Relaxed structures from a DFT study of the aqueous cleavage of the Ge-Ge bond of Ge(GeH3)2(OH)-GeH3 (a cluster model of germanium) by OH⁻; 3 further explicit waters

They can include metastable forms and fragments. Learned potentials proposed many of the starting structures.

The reactants' complex (4 Ge, 17 H and 5 O atoms, charge -1, singlet), relaxed in B3LYP-D4 in a continuum of water:
26
pbc="F F F"
O -0.949 -0.339 0.312
Ge 0.706 -0.42 -0.365
Ge 0.784 -2.165 -2.085
Ge 1.28 1.754 -1.342
Ge 2.276 -0.954 1.441
O -0.907 0.814 2.645
O -1.841 3.109 1.321
O -2.405 1.454 -0.879
O -2.109 -2.686 0.389
H -0.908 0.332 1.746
H 2.203 -2.315 -2.679
H -0.181 -1.848 -3.251
H 0.371 -3.539 -1.505
H 0.299 2.14 -2.475
H 1.228 2.879 -0.283
H 2.705 1.742 -1.943
H 1.935 -2.311 2.101
H 2.237 0.121 2.553
H 3.731 -1.039 0.925
H 0.026 0.847 2.903
H -1.476 2.388 1.882
H -2.073 2.637 0.489
H -1.911 1.72 -1.669
H -1.833 0.725 -0.451
H -1.536 -3.263 -0.137
H -1.651 -1.782 0.356

The products' complex (4 Ge, 17 H and 5 O atoms, charge -1, singlet), relaxed in B3LYP-D4 in a continuum of water:
26
pbc="F F F"
O 0.96 -1.872 1.862
Ge 0.782 -0.415 0.702
Ge 1.182 -1.363 -1.532
Ge 2.423 1.256 1.44
Ge -0.996 2.127 -2.05
O -0.869 0.093 0.982
O -2.58 -1.493 -0.118
O -1.051 -3.608 0.937
O -1.196 2.528 1.856
H 1.839 -2.277 1.791
H 1.697 -0.294 -2.519
H -0.1 -1.986 -2.126
H 2.253 -2.475 -1.441
H 2.171 1.66 2.909
H 2.355 2.527 0.568
H 3.855 0.685 1.339
H -2.049 2.797 -1.15
H -1.394 0.666 -2.312
H 0.378 2.18 -1.367
H -0.929 2.883 -3.392
H -2.439 -1.417 -1.073
H -1.914 -0.834 0.295
H -0.311 -3.075 1.306
H -1.634 -2.931 0.524
H -1.371 3.053 1.062
H -1.063 1.585 1.507

An intermediate (4 Ge, 17 H and 5 O atoms, charge -1, singlet), relaxed in B3LYP-D4 in a continuum of water:
26
pbc="F F F"
O -1.444 1.393 1.39
Ge -0.111 0.119 0.519
Ge 1.285 -0.045 2.512
Ge 0.308 1.809 -1.19
Ge -1.799 -1.597 0.11
O 1.331 -1.121 -0.525
O 0.362 -1.461 -2.97
O -3.436 1.753 -0.343
O 3.784 -0.141 -0.285
H -1.816 0.979 2.184
H 1.856 -1.472 2.684
H 0.503 0.311 3.799
H 2.492 0.919 2.427
H 0.192 3.231 -0.595
H 1.707 1.674 -1.826
H -0.73 1.706 -2.33
H -2.942 -1.541 1.152
H -2.446 -1.407 -1.284
H -1.2 -3.023 0.142
H 1.348 -1.994 -0.105
H -0.592 -1.335 -2.868
H 0.729 -1.341 -2.041
H -3.293 1.072 -1.016
H -2.693 1.61 0.316
H 2.85 -0.507 -0.367
H 3.756 0.411 0.51

An intermediate (4 Ge, 17 H and 5 O atoms, charge -1, singlet), relaxed in B3LYP-D4 in a continuum of water:
26
pbc="F F F"
O -0.102 1.267 0.45
Ge 0.792 0.221 -0.758
Ge 2.786 -0.755 0.258
Ge 0.917 1.603 -2.767
Ge 0.396 -0.134 3.461
O -0.305 -1.207 -1.088
O -2.661 1.716 -0.309
O -0.947 -2.771 1.075
O -2.572 -0.18 -2.279
H 0.005 0.91 1.38
H 2.396 -1.918 1.187
H 3.536 0.325 1.057
H 3.705 -1.284 -0.861
H 1.366 0.737 -3.958
H -0.467 2.209 -3.069
H 1.935 2.739 -2.555
H 1.865 -0.337 4.062
H 0.058 -1.706 3.475
H -0.292 0.14 4.881
H -2.311 0.279 -3.092
H -1.742 1.568 0.041
H -3.251 1.449 0.412
H -0.593 -2.306 1.855
H -0.713 -2.191 0.311
H -1.123 -0.912 -1.561
H -2.677 0.539 -1.605
